Relaxed structures from a DFT study of these cases:
- an inhibitor layer of methanethiol (bound by MeSH + OH* → CH3S* + H2O) on amorphous Al2O3 with 7.2 OH per nm²
- a full inhibitor layer of methanethiol (bound by MeSH + OH* → CH3S* + H2O) on amorphous Al2O3 with 7.2 OH per nm²

They can include metastable forms and reference structures, such as a clean host or a free molecule. Learned potentials proposed many of the starting structures, and made any amorphous part.

A slab (Al36H14O61), relaxed in r2SCAN+rVV10 with the first 52 atoms held:
111
Lattice="10.3634 0 0 -0.0736 10.699 0 0 0 27.5" pbc="T T F"
H 0.559 4.656 6
H 9.607 0.713 6.199
H 5.632 10.403 6.731
O 0.467 5.129 6.829
O 9.748 10.666 6.761
H 9.216 6.821 7.071
O 5.081 10.394 7.52
H 5.85 3.325 7.611
H 1.074 0.032 7.696
O 8.667 6.339 7.703
O 9.895 2.857 7.856
O 7.309 9.059 7.923
O 7.394 1.112 8.008
O 5.21 2.731 8.013
O 2.407 3.369 8.13
Al 9.449 4.684 8.081
Al 1.776 5.05 8.104
O 2.843 6.349 8.106
Al 8.641 10.293 8.097
O 1.708 0.529 8.281
Al 1.059 2.227 8.485
Al 5.694 1.061 8.626
O 7.882 4.029 8.639
O 9.609 8.793 8.656
Al 8.473 2.212 8.85
Al 5.698 9.097 8.78
Al 8.071 7.672 8.858
O 3.776 9.044 9.201
Al 3.864 3.176 9.336
O 0.419 4.942 9.326
O 9.387 0.712 9.424
Al 3.141 7.388 9.432
O 4.031 1.361 9.509
O 6.329 7.542 9.528
Al 2.936 10.63 9.5
O 5.972 10.427 9.972
Al 6.879 4.149 10.114
O 0.801 2.328 10.245
O 5.134 4.168 10.174
Al 10.305 8.272 10.16
O 1.593 7.613 10.329
O 9.011 7.104 10.36
O 7.605 2.534 10.503
O 2.728 4.054 10.619
Al 0.226 0.58 10.739
O 4.096 6.629 10.674
Al 0.954 4.024 10.781
O 1.936 10.629 10.955
O 7.274 5.504 11.122
Al 5.875 6.843 11.183
O 9.971 9.604 11.252
Al 4.009 4.947 11.604
Al 5.888 10.123 11.642
Al 8.892 5.934 11.7
O 10.054 4.546 11.953
Al 8.016 1.817 12.088
Al 1.987 7.267 12.083
O 9.745 1.33 12.209
O 6.371 8.449 12.191
O 4.388 10.533 12.502
O 6.893 0.552 12.575
O 2.475 5.649 12.569
O 5.234 5.971 12.621
O 0.264 7.421 12.662
Al 2.551 10.395 12.689
O 4.513 3.569 12.771
Al 10.093 9.123 12.898
O 2.732 8.533 13.065
O 7.633 3.124 13.18
O 2.307 1.427 13.322
O 8.611 5.926 13.511
O 0.876 10.225 13.533
Al 0.397 1.206 13.709
Al 3.492 2.587 13.831
Al 6.012 3.332 13.783
Al 9.67 4.357 13.808
Al 7.06 8.505 13.871
Al 5.339 0.231 14.048
O 8.811 8.619 13.962
O 0.302 2.914 14.342
Al 2.265 5.353 14.312
Al 5.127 6.14 14.325
O 5.07 1.911 14.497
O 0.546 5.51 14.534
Al 9.955 7.036 14.46
H 1.248 3.25 14.657
O 2.62 3.736 14.798
O 6.487 7.144 14.806
O 6.616 9.989 14.786
O 9.394 0.921 14.916
O 6.044 4.714 14.918
O 3.489 6.566 14.88
Al 2.842 8.333 14.936
O 3.88 9.988 14.909
Al 7.64 5.626 15.094
O 0.977 8.043 15.174
O 8.653 4.133 15.343
Al 8.045 10.648 15.649
Al 9.169 2.508 15.862
O 8.852 6.737 15.942
H 3.884 10.06 15.88
H 0.819 8.383 16.063
H 8.57 7.583 16.347
O 7.61 1.554 16.364
O 3.004 8.616 16.692
O 8.497 9.413 16.784
H 7.008 1.76 17.078
O 10.121 2.457 17.288
H 3.026 7.875 17.296
H 0.326 3.185 17.53
H 8.962 9.668 17.583
